Relaxed structures: Pd3Al on amorphous ZrO2

The learned potential PET-MAD made the oxide and the electrode by melting and quenching. DFT then relaxed the atoms toward forces of 0.1 eV/Å.

A periodic stack of oxide and electrode (Al20O84Pd60Zr42), relaxed in r2SCAN:
206
Lattice="10.5 0 0 0 10.5 0 0 0 26.0054" pbc="T T T"
O 8.527 0.895 0.011
Zr 3.299 2.612 0.021
O 6.465 5.375 0.017
Zr 0.94 6.03 0.263
Zr 6.597 1.244 0.932
Zr 9.907 2.425 0.93
O 7.768 7.708 0.866
Zr 9.187 9.36 0.861
O 3.312 0.567 0.982
O 0.187 7.816 1.047
O 0.314 4.31 1.131
O 5.08 2.878 1.215
O 4.837 8.145 1.281
O 0.119 0.426 1.35
O 7.838 2.972 1.467
O 7.356 10.013 1.76
Zr 6.632 4.601 1.893
O 4.687 5.638 1.879
O 2.463 2.75 2.043
O 1.945 6.136 2.143
O 2.456 8.843 2.167
Zr 1.846 0.268 2.446
Zr 6.921 8.205 2.623
Zr 3.667 7.231 2.793
O 5.727 1.085 2.902
O 10.278 2.62 2.985
O 7.49 6.137 2.986
O 9.083 8.483 2.975
Zr 1.198 4.204 3.108
Zr 0.619 7.702 3.096
Zr 4.231 2.615 3.233
O 10.315 5.783 3.504
O 5.887 3.917 3.672
O 0.66 9.732 3.803
O 5.265 7.761 3.908
O 8.502 0.817 3.986
O 2.947 1.018 4.008
O 3.095 4.216 4.114
O 2.28 7.352 4.39
Zr 6.535 0.706 4.704
Zr 8.726 6.188 4.683
O 7.344 9.082 4.741
Zr 9.513 2.436 4.948
Zr 9.463 9.704 4.914
O 0.771 3.6 5.082
O 4.954 2.118 5.204
O 8.53 4.303 5.172
O 10.107 7.696 5.314
Zr 6.286 3.951 5.66
O 6.781 6.165 5.671
O 7.44 2.191 5.828
O 5.164 10.043 5.771
Zr 5.78 8.015 5.926
Zr 3.41 0.629 5.975
O 10.067 0.821 6.009
Zr 2.599 4.084 6.114
Zr 2.028 7.621 6.373
O 2.157 9.663 6.407
O 4.002 7.487 6.519
O 4.586 4.399 6.602
O 2.546 2.227 6.818
O 1.726 5.664 6.958
Pd 6.83 5.942 7.894
Pd 9.106 0.137 7.966
Pd 7.191 2.13 8.004
Pd 7.81 8.351 8.242
Pd 9.484 5.478 8.347
Pd 0.078 8.281 8.547
Pd 5.148 8.769 8.687
Pd 2.488 9.657 8.703
Pd 4.803 1.017 8.826
Pd 5.055 4.047 8.763
Pd 2.103 1.85 8.867
Pd 1.385 4.565 9.015
Pd 9.804 2.546 9.089
Al 7.652 4.111 9.367
Pd 2.605 7.005 9.457
Al 7.045 10.356 9.482
Al 0.365 0.126 9.654
Al 5.426 6.566 9.798
Al 0.064 6.59 10.275
Al 3.405 4.8 10.403
Pd 7.928 6.482 10.438
Pd 7.269 2.041 10.696
Al 3.65 8.896 10.726
Al 1.174 2.885 10.842
Pd 9.012 9.165 10.76
Pd 3.948 2.546 10.901
Pd 9.551 4.323 11.145
Pd 2.212 0.53 11.334
Pd 5.17 0.243 11.417
Pd 5.967 4.527 11.38
Pd 6.256 8.372 11.356
Pd 1.224 8.51 11.461
Pd 9.954 1.186 11.726
Pd 1.522 5.315 11.898
Pd 4.029 6.602 11.94
Pd 9.72 7.001 12.608
Pd 7.541 0.175 12.734
Al 5.822 2.365 12.794
Al 7.886 5.417 12.762
Pd 8.281 2.853 13.129
Pd 1.338 2.658 13.199
Pd 3.729 4.078 13.153
Pd 3.587 8.943 13.197
Al 9.617 9.4 13.231
Pd 3.741 1.26 13.57
Pd 6.01 7.088 13.737
Pd 1.338 10.199 13.827
Pd 10.211 4.627 13.981
Pd 1.611 7.133 13.992
Al 5.528 10.027 14.06
Pd 6.212 4.442 14.328
Al 3.875 6.19 14.692
Pd 9.611 1.032 14.823
Pd 7.571 8.968 14.934
Pd 8.44 6.402 15.031
Pd 6.604 1.571 15.122
Al 4.283 2.976 15.321
Pd 2.146 4.548 15.368
Al 8.347 3.569 15.46
Pd 1.907 1.653 15.62
Pd 10.296 8.553 15.615
Pd 4.578 8.35 15.832
Al 0.106 5.94 16.157
Al 2.108 9.652 16.179
Al 6.394 6.633 16.278
Pd 4.237 0.541 16.351
Pd 10.475 3.215 16.529
Pd 2.13 7.242 16.683
Al 8.756 10.151 16.704
Pd 6.176 3.848 16.926
Pd 4.348 5.846 17.317
Pd 0.337 0.537 17.429
Pd 8.195 1.893 17.419
Pd 8.597 5.05 17.444
Pd 6.415 9.892 17.397
Pd 3.469 2.977 17.528
Pd 8.203 7.807 17.567
Pd 1.512 4.928 17.975
Al 5.657 1.581 18.196
Pd 3.669 8.862 18.277
O 6.259 3.096 19.12
O 0.105 7.466 19.436
O 0.966 0.298 19.494
O 4.328 5.134 19.506
O 8.105 5.075 19.626
Zr 6.266 6.039 19.648
O 7.067 7.877 19.556
O 2.801 2.457 19.693
O 4.922 0.992 19.785
Zr 2.937 0.35 20.027
Zr 10.054 5.647 20.039
O 7.751 1.196 20.234
O 1.582 5.164 20.237
Zr 6.872 9.888 20.191
Zr 3.091 6.646 20.284
O 10.045 3.418 20.403
O 2.54 8.78 20.362
Zr 0.29 9.128 20.377
Zr 4.671 3.165 20.477
Zr 7.977 3.115 20.552
O 8.828 9.418 20.923
O 5.013 7.049 20.961
Zr 1.443 3.126 21.079
O 6.234 4.452 21.313
O 3.29 3.986 21.783
O 5.588 9.706 21.781
O 2.091 1.14 21.851
O 9.757 5.882 21.932
O 5.402 2.22 22.219
O 2.83 6.787 22.33
O 0.447 8.741 22.417
O 8.302 3.135 22.57
Zr 5.34 7.797 22.857
O 1.045 3.625 23.046
O 7.402 7.841 23.014
Zr 8.902 9.278 23.001
O 7.412 0.119 23.324
O 10.02 0.605 23.426
Zr 6.033 3.997 23.407
Zr 5.349 0.618 23.481
Zr 2.803 4.887 23.538
Zr 9.664 4.792 23.64
O 4.792 5.776 23.626
O 7.618 5.253 23.746
Zr 1.933 8.046 23.676
O 3.935 9.115 23.651
Zr 1.502 1.006 23.902
Zr 8.44 1.753 24.081
O 1.13 6.139 24.125
O 3.535 1.139 24.421
O 4.199 3.553 24.37
O 6.503 2.275 24.619
O 1.715 9.74 24.818
O 5.693 7.684 24.925
O 9.093 8.673 24.922
O 9.483 3.203 25.011
Zr 7.7 6.947 25.011
O 9.507 5.936 25.315
O 1.35 2.161 25.535
O 2.883 7.484 25.513
O 5.582 0.019 25.571
O 2.774 4.882 25.748
Zr 4.589 6.231 25.921
Zr 3.817 9.452 25.887

A periodic stack of oxide and electrode (Al20O84Pd60Zr42), relaxed in r2SCAN:
206
Lattice="10.5 0 0 0 10.5 0 0 0 26.2416" pbc="T T T"
Zr 2.382 2.932 0.214
Zr 7.043 5.399 0.337
O 6.154 9.455 0.285
Zr 7.39 0.739 0.354
O 3.296 1.038 0.539
Zr 9.63 3.05 0.545
O 0.893 4.399 0.813
O 3.094 6.143 1.252
O 0.33 6.96 1.394
Zr 9.302 8.52 1.386
O 0.537 1.937 1.46
O 8.85 4.818 1.504
O 7.981 2.428 1.57
Zr 2.231 8.167 1.649
O 5.972 0.873 1.997
O 3.631 3.152 2.003
O 6.095 4.766 2.035
O 0.626 9.436 1.984
O 8.643 10.313 2.304
O 3.639 9.537 2.396
Zr 4.048 1.181 2.521
O 8.172 7.445 2.585
Zr 4.026 5.031 2.742
Zr 0.295 5.364 2.735
Zr 0.123 0.658 2.988
Zr 7.651 3.884 3.15
O 2.156 1.179 3.499
O 2.5 7.505 3.546
O 6.185 9.197 3.626
O 2.009 4.716 3.67
O 4.974 6.631 3.726
Zr 7.228 0.483 3.787
O 6.379 2.545 3.935
O 9.54 4.327 3.91
O 9.027 1.703 3.974
Zr 4.298 8.62 4.175
O 10.469 6.715 4.27
Zr 7.345 7.675 4.361
O 4.49 0.643 4.573
O 4.367 4.106 4.669
O 7.204 5.436 4.658
O 0.383 0.117 4.947
O 8.331 9.423 5.01
Zr 2.32 0.664 5.437
Zr 1.606 7.225 5.442
O 2.822 9.122 5.527
Zr 2.354 4.037 5.637
Zr 5.465 2.27 5.738
O 0.923 2.52 5.743
Zr 9.344 5.361 5.759
Zr 5.27 5.744 5.759
O 5.629 7.764 5.778
O 7.131 1.113 5.853
Zr 9.552 1.737 5.942
O 3.241 6.028 5.982
O 0.817 5.305 6.227
O 8.383 7.131 6.165
O 3.392 2.289 6.292
O 8.733 3.525 6.294
O 0.355 8.129 6.705
Zr 9.09 8.985 6.831
O 5.701 3.996 6.922
O 10.078 0.308 7.399
Pd 5.457 7.921 7.967
Pd 7.945 6.741 8.337
Pd 3.347 9.992 8.286
Pd 8.687 3.855 8.409
Pd 2.705 2.149 8.569
Al 0.855 0.081 8.71
Al 5.392 3.978 8.68
Pd 1.194 8.033 8.68
Pd 2.979 5.028 8.939
Pd 7.459 9.485 8.955
Pd 5.591 1.254 9.053
Al 0.595 3.391 9.068
Pd 9.008 1.328 9.346
Pd 10.479 5.755 9.337
Al 3.563 7.515 9.315
Pd 5.582 6.032 10.071
Al 8.129 5.395 10.307
Pd 5.117 9.243 10.436
Al 3.622 0.902 10.597
Pd 6.894 3.232 10.583
Pd 2.233 9.33 10.705
Pd 9.925 9.503 10.669
Pd 1.028 1.389 10.81
Pd 4.266 3.319 10.785
Al 7.303 0.604 10.879
Pd 7.873 7.746 10.949
Pd 9.538 3.461 11.059
Pd 2.032 6.656 11.061
Pd 1.74 3.985 11.154
Pd 9.976 6.063 12.019
Pd 5.419 0.696 12.574
Pd 6.996 5.465 12.58
Pd 4.199 5.685 12.603
Al 3.465 8.227 12.599
Pd 5.931 8.114 12.729
Al 10.428 0.314 12.899
Pd 7.982 2.102 12.92
Pd 0.923 8.387 12.924
Pd 8.035 9.882 12.908
Pd 2.639 0.222 12.957
Al 5.647 3.25 12.998
Pd 3.158 2.931 13.238
Al 1.688 5.26 13.231
Pd 0.399 2.779 13.379
Al 8.547 7.494 13.474
Al 8.986 4.385 13.554
Pd 0.016 6.41 14.743
Al 5.364 6.878 14.722
Pd 4.39 9.4 14.712
Pd 2.836 6.881 14.806
Al 6.994 0.613 14.867
Pd 9.836 9.225 14.929
Pd 4.7 1.708 15.135
Pd 4.704 4.515 15.092
Pd 1.847 1.276 15.231
Al 1.878 9.247 15.218
Pd 9.458 1.376 15.304
Pd 7.117 3.236 15.269
Pd 7.671 5.919 15.336
Pd 7.084 8.637 15.302
Pd 1.964 4.168 15.466
Pd 9.72 4.06 15.825
Pd 5.878 0.097 17.047
Pd 4.728 7.759 16.979
Al 3.189 2.432 17.125
Pd 9.847 7.465 17.085
Al 5.899 5.491 17.228
Pd 8.463 10.036 17.185
Pd 3.263 10.319 17.164
Al 7.88 1.954 17.264
Pd 0.712 2.533 17.285
Pd 1.997 7.702 17.258
Pd 0.591 10.15 17.251
Pd 3.455 5.322 17.402
Al 0.754 5.412 17.36
Pd 5.527 3.066 17.638
Pd 7.314 7.356 17.708
Pd 8.032 4.468 17.829
Pd 9.51 1.367 18.918
O 0.93 5.114 19.136
Pd 2.121 1.462 19.172
O 8.101 8.689 19.24
O 4.505 9.624 19.232
Zr 2.652 6.177 19.847
O 1.636 8.046 19.801
Zr 9.999 8.255 19.789
O 5.822 2.821 19.877
O 8.876 3.277 19.963
Zr 6.283 9.027 20.057
O 10.083 10.209 20.349
O 9.31 6.292 20.452
Zr 3.061 9.374 20.628
Zr 10.259 4.495 20.69
Zr 4.102 2.688 20.817
O 3.278 4.516 20.892
O 3.886 7.339 20.917
O 2.961 0.962 21.13
O 7.156 0.014 21.161
Zr 7.287 3.064 21.302
O 6.635 7.434 21.261
O 1.361 6.064 21.771
O 4.872 9.414 21.801
O 9.635 8.317 21.977
Zr 9.095 10.359 22.077
O 0.777 3.397 22.233
O 5.592 2.021 22.347
O 6.269 4.424 22.326
O 8.851 4.415 22.314
Zr 8.382 6.495 22.337
O 1.812 9.496 22.391
O 8.248 1.831 22.632
Zr 5.065 7.375 22.689
O 3.378 2.892 22.898
Zr 2.333 4.662 22.898
Zr 5.996 0.141 23.051
O 0.039 0.858 23.111
Zr 2.093 1.083 23.079
Zr 1.125 7.76 23.295
O 4.328 5.433 23.552
O 7.729 9.651 23.573
Zr 9.751 2.763 23.672
O 9.845 6.539 23.716
O 6.914 6.851 23.689
O 3.142 7.51 23.686
Zr 5.303 3.575 23.921
O 3.639 0.365 24.042
O 5.353 8.876 24.188
O 1.726 5.569 24.625
O 1.347 2.42 24.758
O 6 1.073 25.035
O 9.617 4.259 25.082
Zr 7.177 8.347 25.123
O 0.746 7.979 25.238
O 6.704 4.01 25.27
O 8.902 1.771 25.411
Zr 3.646 6.355 25.441
O 3.795 4.012 25.528
Zr 10.466 6.076 25.65
Zr 4.358 10.07 25.765
O 5.614 6.658 25.981
O 8.458 6.954 26.139
O 8.601 9.586 26.071
O 3.321 8.375 26.185

A periodic stack of oxide and electrode (Al20O84Pd60Zr42), relaxed in r2SCAN:
206
Lattice="10.5 0 0 0 10.5 0 0 0 25.942" pbc="T T T"
O 2.755 2.374 -0.002
O 9.293 3.584 0.234
Zr 3.773 4.327 0.189
O 5.585 5.46 0.228
Zr 7.357 2.296 0.296
O 1.562 8.47 0.463
O 0.686 1.037 0.759
O 9.516 9.064 0.824
O 8.494 0.782 0.972
O 2.785 5.92 1.048
O 5.963 0.462 1.059
O 3.246 0.047 1.294
O 7.9 6.121 1.269
Zr 5.854 6.952 1.56
O 1.103 3.582 1.663
O 0.117 6.093 1.689
O 4.44 8.355 1.766
O 7.13 8.605 1.925
O 7.269 3.336 2.039
Zr 2.367 1.872 2.096
O 3.776 3.73 2.238
Zr 9.513 4.104 2.285
Zr 2.318 8.851 2.315
Zr 9.893 0.244 2.37
Zr 9.078 7.44 2.404
Zr 2.051 5.153 2.895
Zr 5.273 10.027 2.869
O 1.466 0.253 3.059
Zr 5.592 2.787 3.104
O 0.128 8.746 3.102
O 4.114 1.33 3.218
O 9.819 2.262 3.183
O 8.615 5.501 3.433
O 5.725 6.35 3.416
O 2.233 7.14 3.469
O 6.543 1.053 3.672
O 3.598 9.459 3.93
O 0.334 4.621 4.043
O 8.957 10.397 4.127
O 2.09 2.505 4.209
O 8.687 7.673 4.478
O 6.161 9.169 4.654
O 5.538 3.618 4.801
O 2.898 5.175 4.81
Zr 2.544 0.425 4.961
Zr 6.163 7.186 5.115
Zr 0.165 2.714 5.161
Zr 9.341 5.742 5.267
Zr 10.176 9.056 5.297
Zr 7.386 0.139 5.354
Zr 2.534 7.168 5.516
O 0.502 0.74 5.649
O 1.771 9.081 5.635
O 8.969 3.771 5.803
Zr 3.36 3.507 5.941
O 0.372 6.979 5.865
O 7.363 5.845 6.06
O 4.452 7.255 6.056
O 3.641 1.487 6.221
O 7.06 1.83 6.33
O 1.424 3.513 6.543
Zr 6.829 3.83 6.475
O 8.633 9.503 6.535
O 4.869 4.27 7.017
Pd 0.57 0.204 7.999
Pd 0.79 7.04 8.259
Pd 3.22 1.5 8.481
Pd 7.194 1.469 8.45
Pd 0.743 2.882 8.494
Pd 3.632 6.742 8.529
Pd 5.223 10.088 8.607
Pd 8.367 6.733 8.816
Pd 8.44 9.524 8.827
Pd 7.529 4.067 9.075
Pd 4.616 4.18 9.05
Pd 2.658 9.338 9.176
Al 9.924 4.902 9.295
Al 9.431 1.448 9.373
Al 0.125 8.976 9.685
Al 5.247 1.814 9.864
Pd 1.819 4.996 9.855
Al 6.176 6.1 9.952
Al 1.568 0.939 10.306
Pd 4.999 8.174 10.475
Al 2.386 7.394 10.568
Pd 10.383 6.881 10.891
Pd 6.706 10.487 10.867
Pd 3.179 2.831 10.984
Pd 0.116 3.082 11.096
Pd 7.983 2.28 11.201
Pd 7.859 8.005 11.22
Pd 3.94 0.174 11.42
Pd 5.843 3.813 11.353
Pd 8.278 5.217 11.366
Pd 3.849 5.659 11.403
Pd 9.512 10.46 11.448
Pd 1.391 9.315 11.922
Al 5.717 1.764 12.715
Al 1.956 4.081 12.651
Pd 6.021 6.371 12.674
Al 6.05 8.909 12.662
Pd 1.54 1.474 12.833
Pd 1.613 6.489 12.886
Pd 3.649 8.319 12.967
Al 9.511 2.001 13.229
Pd 9.795 7.91 13.336
Pd 7.56 0.197 13.536
Pd 7.576 3.657 13.493
Pd 10.127 4.61 13.461
Pd 4.337 3.957 13.564
Al 8.118 6.258 13.809
Pd 4.818 0.052 14.213
Al 3.868 6.298 14.232
Pd 10.345 10.309 14.283
Al 2.364 10.125 14.395
Pd 3.107 2.104 14.988
Pd 5.752 7.987 14.96
Pd 1.993 4.858 15.125
Pd 5.986 2.366 15.237
Pd 6.18 5.241 15.243
Pd 1.766 7.854 15.2
Pd 0.337 2.547 15.279
Pd 9.905 6.291 15.598
Pd 8.264 8.742 15.595
Al 8.615 3.788 15.746
Pd 8.48 1.219 15.825
Al 4.148 3.989 16.348
Al 6.27 10.432 16.355
Pd 3.926 9.412 16.548
Pd 1.771 0.619 16.711
Pd 3.871 6.588 16.657
Al 7.672 6.397 16.841
Al 10.152 9.926 16.757
Al 1.314 6.037 17.246
Pd 4.524 1.628 17.358
Pd 1.877 3.338 17.359
Pd 7.426 2.754 17.735
Pd 6.166 8.138 17.737
Pd 1.587 8.581 17.734
Pd 9.579 4.666 17.791
Pd 5.838 5.101 17.901
Pd 9.389 7.722 17.95
Pd 10.073 1.722 18.038
Pd 8.046 10.263 18.136
O 1.621 5.972 19.003
O 4.653 1.416 19.506
O 4.251 4.553 19.476
O 4.408 7.897 19.494
O 2.164 9.871 19.451
Zr 4.2 9.938 19.554
O 7.074 3.737 19.832
Zr 3.403 6.31 19.942
O 9.882 8.559 19.918
O 9.652 4.836 20.169
Zr 0.413 10.384 20.159
Zr 5.183 3.102 20.407
Zr 0.212 6.692 20.38
Zr 7.794 8.68 20.645
O 6.049 9.704 20.649
O 1.27 1.732 20.812
O 6.737 6.652 20.814
Zr 0.265 3.387 21.192
Zr 7.851 4.879 21.244
O 1.895 7.572 21.151
O 1.294 5.071 21.531
O 8.853 10.382 21.459
O 3.683 10.283 21.638
O 3.962 5.862 21.847
O 9.19 6.995 21.766
O 3.756 2.928 21.977
O 9.038 3.066 22.149
O 6.082 4.254 22.108
O 1.101 10.082 22.072
O 6.514 1.522 22.198
Zr 5.703 6.688 22.536
Zr 2.439 1.206 22.569
O 7.073 8.546 22.639
Zr 5.485 10.067 22.708
O 4.415 8.235 22.905
Zr 2.324 8.499 22.897
Zr 8.525 1.145 22.979
Zr 2.622 4.746 23.076
O 1.375 2.964 23.181
O 7.461 5.959 23.359
Zr 5.6 2.87 23.588
O 4.344 1.178 23.676
Zr 8.864 7.707 23.674
O 2.388 6.672 23.933
O 4.313 4.417 24.148
O 0.446 8.214 24.066
O 10.208 1.366 24.301
O 8.888 9.717 24.281
O 2.279 10.307 24.289
O 7.191 1.018 24.567
O 7.265 3.602 24.596
O 5.507 9.63 24.841
O 9.691 6.136 24.866
O 1.732 4.594 25.079
O 7.434 7.661 25.232
Zr 0.299 9.972 25.211
Zr 7.8 5.427 25.358
Zr 0.68 2.808 25.453
Zr 1.11 6.612 25.628
Zr 4.332 0.59 25.666
O 5.256 2.569 25.823
Zr 7.421 9.639 25.928

A periodic stack of oxide and electrode (Al20O84Pd60Zr42), relaxed in r2SCAN:
206
Lattice="10.5 0 0 0 10.5 0 0 0 26.2619" pbc="T T T"
O 6.389 4.012 0.017
Zr 3.879 9.716 0.036
O 8.912 3.3 0.123
Zr 8.008 5.475 0.102
Zr 7.55 8.868 0.055
O 8.374 0.218 0.174
Zr 7.09 1.992 0.232
Zr 4.489 6.1 0.397
O 2.494 6.273 0.579
O 0.211 1.533 0.943
O 0.827 3.99 1.149
O 8.633 7.453 1.131
O 4.171 8.103 1.29
O 2.958 0.316 1.423
O 0.307 9.342 1.374
O 5.58 1.527 1.616
O 3.763 4.354 1.637
O 0.554 6.761 1.934
O 6.494 9.24 1.892
O 8.355 4.837 2.07
O 5.81 6.26 2.085
O 7.961 1.969 2.182
Zr 9.616 3.136 2.153
Zr 1.862 5.217 2.301
Zr 1.248 0.468 2.437
Zr 4.317 2.647 2.681
Zr 9.803 8.091 2.916
Zr 5.232 7.977 3.016
Zr 6.957 0.394 3.097
O 8.761 9.87 3.31
O 10.437 1.762 3.533
O 2.519 2.001 3.46
Zr 7.059 5.353 3.507
O 5.735 3.791 3.619
O 0.12 4.34 3.638
O 3.344 7.423 3.922
O 8.291 7.013 4.017
O 0.799 9.617 4.008
O 5.312 1.334 4.25
O 2.73 4.62 4.204
O 6.072 9.324 4.4
O 0.347 7.113 4.618
O 5.768 6.609 4.739
O 7.848 1.311 4.899
Zr 1.184 2.957 4.863
O 7.984 4.279 4.999
Zr 9.623 0.345 5.067
Zr 2.036 8.261 5.166
Zr 6.418 2.798 5.422
Zr 9.762 5.522 5.397
Zr 4.003 5.66 5.384
O 3.161 9.809 5.684
Zr 7.48 7.961 5.882
Zr 5.027 10.359 5.944
O 0.503 1.468 5.988
O 4.868 4.019 6.033
O 8.905 9.287 6.057
O 0.556 4.339 6.241
O 2.693 6.81 6.526
O 8.603 6.51 6.683
O 5.696 1.521 6.817
O 5.987 8.882 6.894
Pd 4.532 4.63 8.057
Pd 5.646 7.216 8.311
Al 2.716 6.426 8.379
Pd 3.343 1.331 8.655
Pd 6.227 2.474 8.707
Pd 0.587 4.902 8.791
Pd 8.732 6.322 8.936
Pd 0.722 7.899 9.021
Al 8.201 0.978 9.15
Al 6.679 5.073 9.134
Pd 7.87 8.857 9.198
Al 1.564 10.28 9.157
Pd 0.374 2.055 9.264
Pd 5.624 10.398 9.278
Pd 3.46 8.575 9.499
Pd 8.575 3.468 9.744
Pd 2.797 3.786 9.835
Pd 9.865 10.177 10.335
Pd 4.496 6.007 10.479
Al 5.85 8.207 10.58
Al 4.516 1.991 10.723
Al 9.779 5.25 10.947
Pd 6.029 3.873 11.144
Pd 1.762 6.2 11.086
Pd 2.191 1.242 11.223
Pd 7.128 1.419 11.345
Pd 7.323 6.344 11.435
Pd 9.789 7.604 11.376
Pd 1.613 9.117 11.498
Al 9.707 1.799 11.613
Pd 0.866 3.595 11.755
Pd 4.625 10.176 11.804
Pd 7.533 9.33 11.943
Al 3.529 7.712 11.968
Pd 3.631 3.835 12.414
Pd 8.422 3.833 12.581
Pd 9.947 9.589 13.161
Pd 0.019 5.596 13.425
Pd 5.581 7.938 13.356
Al 8.408 7.467 13.476
Pd 0.706 1.414 13.569
Pd 5.864 2.481 13.595
Pd 5.838 5.255 13.623
Al 1.102 7.767 13.595
Pd 3.427 1.442 13.77
Pd 8.444 1.36 13.82
Pd 3.035 6.094 13.78
Al 6.16 10.466 13.779
Pd 3.088 9.262 13.852
Al 1.778 3.688 14.094
Pd 8.236 5.433 14.869
Pd 9.969 3.352 15.153
Pd 4.025 3.902 15.343
Al 8.808 9.822 15.321
Pd 0.88 9.919 15.449
Al 6.731 3.617 15.612
Al 4.891 6.636 15.64
Pd 10.06 7.468 15.591
Pd 7.266 7.87 15.661
Pd 4.973 9.409 15.741
Pd 6.815 1.138 15.945
Pd 2.43 7.663 15.944
Al 4.276 1.405 16.136
Pd 1.807 2.049 16.063
Pd 1.581 4.942 16.253
Pd 9.713 1.148 16.784
Pd 9.452 5.097 17.229
Pd 6.634 5.473 17.202
Pd 2.749 10.18 17.269
Pd 5.249 3.087 17.677
Al 0.353 3.185 17.736
Pd 3.844 5.64 17.661
Pd 7.817 9.871 17.66
Pd 7.972 2.946 17.772
Al 10.468 9.395 17.751
Pd 5.639 7.948 17.939
Pd 0.847 6.967 18.018
Pd 5.305 0.296 18.119
Pd 8.623 7.462 18.096
Al 3.17 7.94 18.246
O 0.615 10.015 19.412
O 0.874 2.946 19.495
O 7.83 5.907 19.803
O 3.377 1.22 19.977
O 2.997 8.086 20.05
Zr 8.158 0.281 20.102
O 6.184 0.103 20.19
O 0.467 6.609 20.217
O 5.533 8.017 20.219
Zr 7.354 4.04 20.331
O 5.281 4.318 20.318
Zr 1.308 1.179 20.546
O 8.133 2.198 20.483
Zr 4.382 6.299 20.62
Zr 0.694 4.719 20.658
Zr 0.944 8.482 20.714
Zr 7.463 7.495 20.773
Zr 4.387 9.875 20.768
Zr 3.997 2.868 21.034
O 2.804 4.839 21.003
O 8.961 8.985 20.951
O 9.282 4.37 21.418
O 10.038 0.968 21.454
O 2.364 9.9 21.7
O 2.109 2.389 22.019
O 6.01 6.356 22.012
O 4.661 1.277 22.256
O 6.972 3.417 22.346
O 7.574 0.221 22.393
O 3.509 7.015 22.482
O 0.806 5.258 22.637
O 8.512 7.112 22.6
O 5.044 9.128 22.641
Zr 8.649 2.038 22.692
O 0.536 8.546 22.716
O 4.144 3.745 22.941
Zr 9.041 9.215 23.129
Zr 9.321 5.378 23.292
Zr 2.683 5.309 23.374
Zr 2.578 8.674 23.571
Zr 5.829 0.297 23.742
O 9.764 3.329 23.841
Zr 5.685 7.339 23.813
Zr 3.032 1.998 23.91
O 9.583 0.461 24.007
Zr 5.932 3.792 24.1
O 7.136 8.892 24.17
O 7.551 5.171 24.317
O 3.55 10.489 24.324
O 7.229 1.934 24.387
O 1.796 6.857 24.44
O 4.664 5.52 24.636
O 2.172 3.818 24.726
O 1.311 1.427 24.925
O 4.826 2.175 24.876
O 4.149 8.04 24.958
O 9.586 8.601 25.189
O 9.914 5.742 25.39
Zr 0.408 3.154 25.535
O 1.716 9.158 25.494
O 5.781 10.3 25.787
Zr 10.458 10.471 25.78
O 6.472 6.989 25.864
Zr 0.703 7.328 26.138
